Relaxed structures from a DFT study of S on N's site at the threading edge (a-type) dislocation in GaN (P63mc)

They can include metastable forms and reference structures, such as a clean host or a free molecule. Learned potentials proposed many of the starting structures, and made any amorphous part.

The defect in the dipole's cell (Ga340N339S, charge +1), relaxed in r2SCAN:
680
Lattice="27.1054 0 -0.0001 1.511 27.6512 -0.0001 0 0 10.3674" pbc="T T T"
Ga 7.865 4.754 -0.001
Ga 19.52 6.999 0
Ga 22.723 7.021 -0.001
Ga 21.074 9.743 0.007
Ga 17.961 9.777 0.005
Ga 24.179 9.82 0.006
Ga 14.906 9.941 0.001
Ga 27.199 10.041 0.001
Ga 11.892 10.131 -0.001
Ga 19.488 12.466 0.008
Ga 22.612 12.488 0.009
Ga 16.488 12.69 0.005
Ga 25.596 12.762 0.004
Ga 13.495 12.896 0.001
Ga 1.45 13.056 0
Ga 18.053 15.426 0.006
Ga 24.018 15.47 0.006
Ga 15.071 15.662 0.005
Ga 26.988 15.765 0.005
Ga 12.076 15.865 0.002
Ga 2.899 15.975 0.002
Ga 9.045 16.017 0.001
Ga 5.97 16.057 0
Ga 16.676 18.427 0.007
Ga 25.384 18.49 0.007
Ga 13.681 18.611 0.006
Ga 1.29 18.689 0.007
Ga 4.384 18.799 0.003
Ga 7.507 18.818 0.002
Ga 10.617 18.75 0.003
Ga 18.829 21.169 0.007
Ga 23.231 21.191 0.006
Ga 15.566 21.299 0.004
Ga 26.509 21.346 0.004
Ga 2.659 21.494 0
Ga 9.116 21.545 0
Ga 12.335 21.453 0
Ga 5.893 21.561 0
Ga 21.031 23.722 0.011
Ga 17.514 23.919 0.007
Ga 24.557 23.938 0.007
Ga 14.138 24.084 0.001
Ga 27.954 24.108 0.001
Ga 4.2 24.246 -0.001
Ga 10.806 24.23 -0.001
Ga 7.506 24.287 -0.001
Ga 19.342 26.503 0
Ga 22.721 26.504 0
Ga 15.933 26.671 0.002
Ga 26.146 26.674 0.002
Ga 2.447 26.845 0
Ga 12.549 26.842 0
Ga 21.039 14.929 0.137
Ga 19.492 18.272 0.092
Ga 22.569 18.291 0.094
N 5.212 7.798 1.949
N 6.78 7.809 1.95
N 17.974 9.804 1.949
N 21.078 9.767 1.95
N 24.173 9.847 1.948
N 14.906 9.955 1.948
N 11.877 10.148 1.944
N 27.211 10.054 1.943
N 3.035 10.378 1.923
N 8.943 10.421 1.922
N 5.988 10.652 1.898
N 19.523 12.541 1.942
N 22.576 12.562 1.941
N 16.506 12.705 1.946
N 25.579 12.775 1.944
N 13.51 12.918 1.946
N 1.434 13.069 1.938
N 10.533 13.139 1.938
N 4.437 13.296 1.929
N 7.526 13.317 1.928
N 18.052 15.429 1.935
N 24.017 15.472 1.934
N 15.085 15.688 1.949
N 26.972 15.786 1.946
N 12.088 15.883 1.944
N 2.885 15.993 1.94
N 9.058 16.034 1.94
N 5.969 16.072 1.939
N 16.684 18.445 1.943
N 25.373 18.503 1.942
N 13.68 18.626 1.948
N 1.29 18.7 1.946
N 4.385 18.805 1.946
N 7.51 18.824 1.946
N 10.621 18.761 1.946
N 18.582 21.17 1.935
N 23.471 21.191 1.935
N 19.52 1.531 1.963
N 16.189 1.588 1.964
N 22.859 1.574 1.964
N 12.814 1.748 1.963
N 26.254 1.726 1.963
N 2.562 1.91 1.965
N 9.42 1.926 1.966
N 5.995 2.088 1.972
N 17.879 4.275 1.959
N 21.165 4.26 1.959
N 24.475 4.331 1.96
N 14.583 4.37 1.96
N 0.734 4.493 1.962
N 11.24 4.537 1.962
N 4.17 4.707 1.97
N 7.817 4.728 1.971
N 19.523 7.001 1.954
N 22.735 7.022 1.954
N 16.32 7.069 1.955
N 25.958 7.138 1.954
N 13.119 7.214 1.954
N 2.095 7.361 1.951
N 9.891 7.415 1.951
N 21.037 15.249 1.992
N 19.56 18.133 1.97
N 22.499 18.151 1.971
N 15.489 21.305 1.953
N 26.582 21.347 1.953
N 2.679 21.487 1.953
N 9.114 21.54 1.953
N 12.314 21.451 1.953
N 5.899 21.553 1.953
N 21.031 23.647 1.985
N 17.508 23.895 1.971
N 24.562 23.91 1.97
N 14.135 24.065 1.962
N 27.957 24.084 1.962
N 4.199 24.225 1.96
N 10.807 24.212 1.96
N 7.507 24.27 1.959
N 19.348 26.465 1.971
N 22.715 26.464 1.971
N 15.936 26.641 1.965
N 26.144 26.64 1.965
N 2.445 26.815 1.963
N 12.552 26.816 1.963
N 5.832 26.968 1.965
N 9.179 26.969 1.965
Ga 19.916 19.98 2.523
Ga 22.141 19.997 2.523
Ga 17.848 0.679 2.591
Ga 21.193 0.677 2.591
Ga 14.466 0.832 2.592
Ga 24.589 0.828 2.592
Ga 0.892 1.002 2.593
Ga 11.081 1.006 2.592
Ga 4.31 1.171 2.59
Ga 7.68 1.174 2.589
Ga 16.213 3.438 2.591
Ga 19.519 3.38 2.591
Ga 22.833 3.421 2.591
Ga 12.876 3.589 2.591
Ga 26.19 3.564 2.591
Ga 2.487 3.75 2.595
Ga 9.496 3.77 2.595
Ga 5.996 3.967 2.595
Ga 17.904 6.117 2.593
Ga 21.135 6.099 2.593
Ga 14.68 6.213 2.591
Ga 24.378 6.17 2.592
Ga 0.535 6.328 2.59
Ga 11.445 6.378 2.589
Ga 3.822 6.531 2.59
Ga 8.173 6.554 2.591
Ga 19.517 8.835 2.598
Ga 16.394 8.907 2.597
Ga 22.653 8.855 2.598
Ga 25.765 8.97 2.598
Ga 13.32 9.056 2.595
Ga 1.704 9.185 2.596
Ga 10.289 9.247 2.595
Ga 4.612 9.554 2.587
Ga 7.378 9.571 2.587
Ga 17.968 11.63 2.602
Ga 21.057 11.588 2.602
Ga 24.142 11.671 2.602
Ga 14.94 11.796 2.596
Ga 27.156 11.893 2.594
Ga 11.943 11.998 2.592
Ga 3.01 12.197 2.591
Ga 8.972 12.242 2.59
Ga 5.989 12.407 2.59
Ga 19.476 14.344 2.62
Ga 22.61 14.365 2.62
Ga 16.491 14.536 2.596
Ga 25.59 14.604 2.595
Ga 13.519 14.765 2.594
Ga 1.443 14.898 2.594
Ga 10.527 14.97 2.591
Ga 4.448 15.099 2.593
Ga 7.507 15.121 2.592
Ga 21.036 17.083 2.565
Ga 18.028 17.24 2.597
Ga 24.043 17.282 2.597
Ga 15.116 17.534 2.599
Ga 26.951 17.622 2.6
Ga 12.108 17.72 2.594
Ga 2.868 17.815 2.595
Ga 5.954 17.892 2.592
Ga 9.05 17.857 2.592
Ga 16.975 20.271 2.594
Ga 25.089 20.321 2.594
Ga 1.123 20.524 2.59
Ga 13.853 20.458 2.589
Ga 4.31 20.632 2.59
Ga 10.689 20.591 2.589
Ga 7.504 20.653 2.59
Ga 19.153 22.938 2.599
Ga 22.912 22.956 2.598
Ga 15.757 23.128 2.588
Ga 26.322 23.165 2.589
Ga 2.566 23.316 2.589
Ga 12.43 23.283 2.588
Ga 5.866 23.387 2.589
Ga 9.143 23.374 2.589
Ga 21.031 25.558 2.591
Ga 17.594 25.732 2.592
Ga 24.477 25.743 2.593
Ga 14.201 25.901 2.591
Ga 27.89 25.917 2.591
Ga 4.17 26.065 2.59
Ga 7.506 26.113 2.589
Ga 10.835 26.055 2.59
N 17.91 6.124 4.546
N 21.128 6.109 4.546
N 14.706 6.215 4.544
N 24.351 6.178 4.544
N 0.452 6.321 4.54
N 11.532 6.365 4.54
N 3.563 6.49 4.519
N 8.437 6.511 4.52
N 19.515 8.836 4.541
N 16.398 8.901 4.54
N 22.645 8.856 4.541
N 13.339 9.042 4.537
N 25.746 8.963 4.537
N 1.664 9.167 4.531
N 10.332 9.224 4.531
N 4.54 9.539 4.499
N 7.453 9.556 4.499
N 17.963 11.622 4.54
N 21.056 11.587 4.54
N 24.145 11.664 4.538
N 14.937 11.782 4.537
N 27.159 11.88 4.534
N 11.942 11.979 4.535
N 3.004 12.193 4.522
N 8.979 12.236 4.522
N 5.989 12.372 4.51
N 19.477 14.329 4.535
N 22.611 14.351 4.535
N 16.493 14.527 4.537
N 25.591 14.597 4.536
N 13.516 14.747 4.538
N 1.445 14.889 4.532
N 10.522 14.959 4.532
N 4.453 15.083 4.527
N 7.5 15.105 4.527
N 21.038 17.016 4.494
N 18.064 17.237 4.517
N 24.011 17.28 4.517
N 15.143 17.52 4.543
N 26.926 17.613 4.541
N 12.117 17.709 4.54
N 2.859 17.807 4.537
N 9.048 17.849 4.537
N 5.949 17.886 4.536
N 20.247 19.889 4.55
N 21.813 19.9 4.549
N 13.905 20.453 4.549
N 28.177 20.523 4.548
N 4.293 20.635 4.545
N 10.703 20.591 4.546
N 7.502 20.656 4.544
N 17.845 0.7 4.558
N 21.196 0.701 4.558
N 14.468 0.854 4.555
N 24.587 0.855 4.555
N 0.889 1.03 4.556
N 11.083 1.029 4.556
N 4.314 1.204 4.56
N 7.675 1.204 4.56
N 19.518 3.396 4.552
N 22.83 3.442 4.552
N 16.215 3.454 4.552
N 12.885 3.603 4.552
N 26.18 3.584 4.552
N 2.473 3.765 4.559
N 9.511 3.781 4.559
N 5.996 4.027 4.571
N 17.136 20.251 4.551
N 24.932 20.305 4.55
N 19.204 22.95 4.569
N 22.863 22.97 4.568
N 15.782 23.132 4.558
N 26.298 23.173 4.557
N 2.555 23.332 4.552
N 12.439 23.294 4.553
N 5.862 23.401 4.55
N 9.144 23.387 4.55
N 21.031 25.584 4.567
N 17.601 25.747 4.56
N 24.47 25.763 4.559
N 14.206 25.921 4.556
N 27.884 25.941 4.556
N 4.171 26.091 4.555
N 7.506 26.134 4.554
N 10.832 26.078 4.556
Ga 4.886 7.715 5.084
Ga 7.111 7.731 5.085
Ga 21.038 15.218 5.126
Ga 19.62 18.125 5.113
Ga 22.443 18.142 5.113
Ga 16.185 1.615 5.182
Ga 19.52 1.555 5.182
Ga 22.862 1.604 5.182
Ga 12.815 1.771 5.182
Ga 26.252 1.755 5.182
Ga 2.559 1.935 5.182
Ga 9.424 1.948 5.181
Ga 5.996 2.122 5.179
Ga 17.879 4.289 5.181
Ga 21.163 4.276 5.181
Ga 24.469 4.349 5.18
Ga 14.588 4.384 5.179
Ga 0.715 4.507 5.177
Ga 11.259 4.546 5.176
Ga 4.124 4.735 5.182
Ga 7.865 4.754 5.183
Ga 19.521 7.004 5.183
Ga 22.722 7.026 5.183
Ga 16.329 7.069 5.181
Ga 25.915 7.138 5.179
Ga 13.163 7.21 5.178
Ga 1.949 7.351 5.178
Ga 10.041 7.402 5.178
Ga 17.969 9.793 5.187
Ga 21.074 9.758 5.189
Ga 24.171 9.836 5.188
Ga 14.907 9.942 5.185
Ga 27.198 10.042 5.185
Ga 11.893 10.131 5.183
Ga 3.015 10.375 5.178
Ga 8.968 10.417 5.177
Ga 5.991 10.575 5.165
Ga 19.513 12.52 5.199
Ga 22.586 12.541 5.199
Ga 16.492 12.69 5.188
Ga 25.593 12.761 5.188
Ga 13.498 12.896 5.184
Ga 1.447 13.057 5.183
Ga 10.525 13.126 5.182
Ga 4.454 13.267 5.181
Ga 7.514 13.288 5.181
Ga 18.043 15.421 5.203
Ga 24.028 15.464 5.203
Ga 15.073 15.665 5.187
Ga 26.986 15.768 5.187
Ga 12.077 15.865 5.186
Ga 2.898 15.975 5.186
Ga 9.046 16.017 5.185
Ga 5.97 16.057 5.184
Ga 16.721 18.421 5.199
Ga 25.339 18.482 5.199
Ga 13.693 18.611 5.189
Ga 1.278 18.688 5.189
Ga 4.381 18.799 5.186
Ga 7.507 18.818 5.185
Ga 10.62 18.75 5.187
Ga 18.835 21.135 5.194
Ga 23.224 21.158 5.194
Ga 15.57 21.293 5.185
Ga 26.505 21.34 5.185
Ga 2.657 21.493 5.184
Ga 9.117 21.544 5.184
Ga 12.336 21.452 5.184
Ga 5.893 21.56 5.183
Ga 21.031 23.712 5.193
Ga 17.518 23.91 5.19
Ga 24.553 23.928 5.19
Ga 14.139 24.082 5.185
Ga 27.953 24.106 5.185
Ga 4.199 24.246 5.183
Ga 10.806 24.23 5.183
Ga 7.506 24.286 5.182
Ga 19.343 26.5 5.184
Ga 22.721 26.501 5.184
Ga 15.935 26.668 5.185
Ga 26.145 26.672 5.186
Ga 2.446 26.845 5.184
Ga 12.55 26.841 5.183
Ga 5.836 26.995 5.182
Ga 9.175 26.994 5.181
N 21.037 15.24 7.048
N 19.539 18.136 7.033
N 22.521 18.153 7.032
N 19.52 1.531 7.147
N 16.19 1.588 7.148
N 22.859 1.573 7.148
N 12.815 1.747 7.147
N 26.253 1.726 7.146
N 2.562 1.909 7.149
N 9.42 1.926 7.149
N 17.879 4.275 7.142
N 21.165 4.26 7.142
N 24.475 4.331 7.143
N 14.583 4.37 7.143
N 0.734 4.493 7.145
N 11.24 4.537 7.146
N 19.523 7.001 7.138
N 22.735 7.022 7.138
N 16.32 7.069 7.138
N 25.958 7.138 7.137
N 13.119 7.214 7.138
N 2.094 7.361 7.135
N 9.891 7.415 7.135
N 5.212 7.798 7.132
N 6.78 7.809 7.133
N 17.975 9.805 7.131
N 21.078 9.766 7.133
N 24.173 9.847 7.13
N 14.906 9.956 7.132
N 11.877 10.148 7.128
N 27.21 10.055 7.128
N 3.035 10.378 7.106
N 8.943 10.421 7.106
N 5.988 10.652 7.082
N 19.524 12.543 7.132
N 22.575 12.565 7.132
N 16.505 12.708 7.13
N 25.579 12.778 7.128
N 13.509 12.918 7.129
N 1.435 13.069 7.122
N 10.533 13.139 7.121
N 4.437 13.296 7.112
N 7.526 13.317 7.112
N 18.056 15.436 7.139
N 24.012 15.479 7.139
N 15.086 15.686 7.131
N 26.97 15.784 7.128
N 12.089 15.883 7.128
N 2.884 15.993 7.124
N 9.058 16.034 7.124
N 5.969 16.072 7.123
N 16.688 18.445 7.137
N 25.368 18.502 7.135
N 13.681 18.625 7.13
N 1.288 18.699 7.129
N 4.384 18.805 7.129
N 7.51 18.824 7.129
N 10.621 18.761 7.129
N 18.59 21.164 7.125
N 23.463 21.184 7.124
N 15.491 21.304 7.137
N 26.58 21.346 7.136
N 2.679 21.486 7.137
N 9.114 21.539 7.136
N 12.315 21.45 7.137
N 5.899 21.553 7.136
N 14.135 24.065 7.146
N 27.957 24.084 7.145
N 4.199 24.225 7.144
N 10.808 24.212 7.144
N 7.507 24.27 7.143
N 15.937 26.64 7.149
N 26.144 26.639 7.149
N 2.445 26.814 7.147
N 12.552 26.816 7.147
N 5.832 26.968 7.149
N 9.179 26.969 7.149
N 5.995 2.088 7.156
N 4.169 4.707 7.154
N 7.817 4.728 7.154
N 21.03 23.645 7.168
N 17.51 23.892 7.154
N 24.56 23.907 7.154
N 19.349 26.464 7.154
N 22.715 26.463 7.154
Ga 21.036 17.083 7.41
Ga 19.916 19.945 7.666
Ga 22.14 19.961 7.665
Ga 17.848 0.679 7.774
Ga 21.193 0.677 7.775
Ga 14.467 0.831 7.775
Ga 24.589 0.828 7.776
Ga 0.892 1.002 7.776
Ga 11.081 1.006 7.776
Ga 4.31 1.171 7.773
Ga 7.679 1.174 7.773
Ga 16.213 3.438 7.774
Ga 19.519 3.379 7.775
Ga 22.833 3.421 7.775
Ga 12.876 3.589 7.774
Ga 26.19 3.564 7.775
Ga 2.487 3.75 7.779
Ga 9.496 3.77 7.778
Ga 5.996 3.967 7.779
Ga 17.904 6.116 7.776
Ga 21.135 6.099 7.776
Ga 14.68 6.213 7.774
Ga 24.378 6.17 7.775
Ga 0.535 6.328 7.773
Ga 11.446 6.378 7.773
Ga 3.822 6.531 7.774
Ga 8.173 6.554 7.775
Ga 19.516 8.835 7.78
Ga 16.395 8.907 7.779
Ga 22.653 8.855 7.78
Ga 25.764 8.971 7.78
Ga 13.32 9.057 7.779
Ga 1.704 9.185 7.779
Ga 10.289 9.247 7.778
Ga 4.612 9.554 7.771
Ga 7.378 9.571 7.77
Ga 17.968 11.631 7.779
Ga 21.057 11.586 7.783
Ga 24.143 11.672 7.778
Ga 14.941 11.798 7.779
Ga 27.156 11.894 7.777
Ga 11.943 11.998 7.775
Ga 3.01 12.197 7.774
Ga 8.972 12.242 7.773
Ga 5.989 12.407 7.773
Ga 19.509 14.356 7.774
Ga 22.577 14.376 7.774
Ga 16.495 14.538 7.783
Ga 25.586 14.606 7.782
Ga 13.521 14.765 7.776
Ga 1.441 14.898 7.776
Ga 10.527 14.97 7.775
Ga 4.448 15.099 7.777
Ga 7.507 15.121 7.776
Ga 18.054 17.26 7.78
Ga 24.016 17.302 7.78
Ga 15.118 17.532 7.776
Ga 26.949 17.62 7.776
Ga 12.109 17.72 7.776
Ga 2.867 17.815 7.777
Ga 5.954 17.892 7.776
Ga 9.05 17.857 7.776
Ga 16.978 20.272 7.776
Ga 25.086 20.322 7.776
Ga 1.121 20.523 7.773
Ga 13.854 20.457 7.772
Ga 4.31 20.631 7.773
Ga 10.689 20.591 7.773
Ga 7.504 20.652 7.773
Ga 19.155 22.935 7.777
Ga 22.909 22.953 7.777
Ga 15.757 23.128 7.77
Ga 26.322 23.165 7.771
Ga 2.565 23.316 7.772
Ga 12.43 23.283 7.772
Ga 5.866 23.387 7.773
Ga 9.143 23.374 7.772
Ga 21.031 25.557 7.773
Ga 17.594 25.73 7.775
Ga 24.476 25.742 7.775
Ga 14.201 25.901 7.774
Ga 27.889 25.917 7.775
Ga 4.17 26.065 7.773
Ga 7.506 26.113 7.773
Ga 10.835 26.055 7.773
S 21.039 16.944 9.634
N 17.844 0.702 9.742
N 21.196 0.702 9.741
N 14.467 0.855 9.739
N 24.588 0.857 9.739
N 0.89 1.03 9.74
N 11.082 1.029 9.74
N 4.314 1.204 9.744
N 7.675 1.204 9.744
N 19.518 3.396 9.736
N 22.83 3.441 9.735
N 16.214 3.454 9.735
N 12.884 3.603 9.735
N 26.181 3.584 9.735
N 2.474 3.765 9.742
N 9.511 3.781 9.743
N 17.908 6.121 9.729
N 21.128 6.107 9.729
N 14.704 6.212 9.727
N 24.353 6.176 9.728
N 0.454 6.319 9.723
N 11.531 6.365 9.723
N 3.564 6.49 9.703
N 8.437 6.511 9.703
N 19.512 8.83 9.725
N 22.648 8.85 9.724
N 16.392 8.893 9.722
N 13.338 9.042 9.72
N 25.753 8.955 9.719
N 1.665 9.166 9.714
N 10.332 9.224 9.715
N 4.54 9.539 9.683
N 7.453 9.556 9.683
N 17.941 11.598 9.717
N 21.056 11.57 9.724
N 24.168 11.64 9.715
N 14.934 11.783 9.721
N 27.162 11.882 9.718
N 11.94 11.978 9.719
N 3.006 12.192 9.706
N 8.978 12.236 9.706
N 5.99 12.372 9.693
N 19.467 14.282 9.715
N 22.621 14.304 9.715
N 16.497 14.532 9.722
N 25.586 14.602 9.72
N 13.515 14.746 9.722
N 1.446 14.888 9.716
N 10.522 14.959 9.716
N 4.454 15.083 9.711
N 7.5 15.104 9.711
N 18.059 17.27 9.717
N 24.015 17.314 9.717
N 15.122 17.514 9.72
N 26.947 17.608 9.718
N 12.11 17.709 9.723
N 2.865 17.806 9.72
N 9.046 17.849 9.72
N 5.951 17.886 9.719
N 20.247 19.911 9.733
N 21.812 19.922 9.733
N 17.135 20.255 9.736
N 24.933 20.31 9.735
N 13.905 20.453 9.733
N 28.178 20.523 9.732
N 4.294 20.636 9.729
N 10.703 20.591 9.73
N 7.502 20.656 9.728
N 19.202 22.969 9.749
N 22.864 22.988 9.748
N 15.781 23.135 9.741
N 26.299 23.176 9.74
N 2.556 23.332 9.736
N 12.438 23.295 9.736
N 5.863 23.402 9.734
N 9.144 23.387 9.734
N 17.599 25.753 9.742
N 24.471 25.769 9.742
N 14.205 25.922 9.739
N 27.885 25.943 9.739
N 4.171 26.092 9.739
N 7.506 26.134 9.738
N 10.832 26.078 9.739
N 5.996 4.027 9.755
N 21.031 25.59 9.75
Ga 4.886 7.714 10.267
Ga 7.112 7.731 10.269
Ga 5.991 10.575 10.349
Ga 16.184 1.615 10.366
Ga 19.52 1.555 10.366
Ga 22.863 1.604 10.366
Ga 12.814 1.772 10.366
Ga 26.253 1.755 10.366
Ga 2.559 1.935 10.366
Ga 9.424 1.948 10.365
Ga 5.996 2.122 10.362
Ga 17.878 4.288 10.365
Ga 21.163 4.274 10.365
Ga 24.469 4.348 10.363
Ga 14.586 4.383 10.363
Ga 0.717 4.505 10.36
Ga 11.259 4.546 10.359
Ga 4.125 4.734 10.366
Ga 16.326 7.064 10.365
Ga 25.918 7.133 10.364
Ga 13.163 7.209 10.361
Ga 1.95 7.35 10.362
Ga 10.04 7.402 10.361
Ga 3.016 10.375 10.362
Ga 8.968 10.417 10.361
Ga 10.524 13.125 10.366
Ga 4.455 13.266 10.365
Ga 7.514 13.287 10.364
Ga 5.837 26.995 10.365
Ga 9.175 26.994 10.365
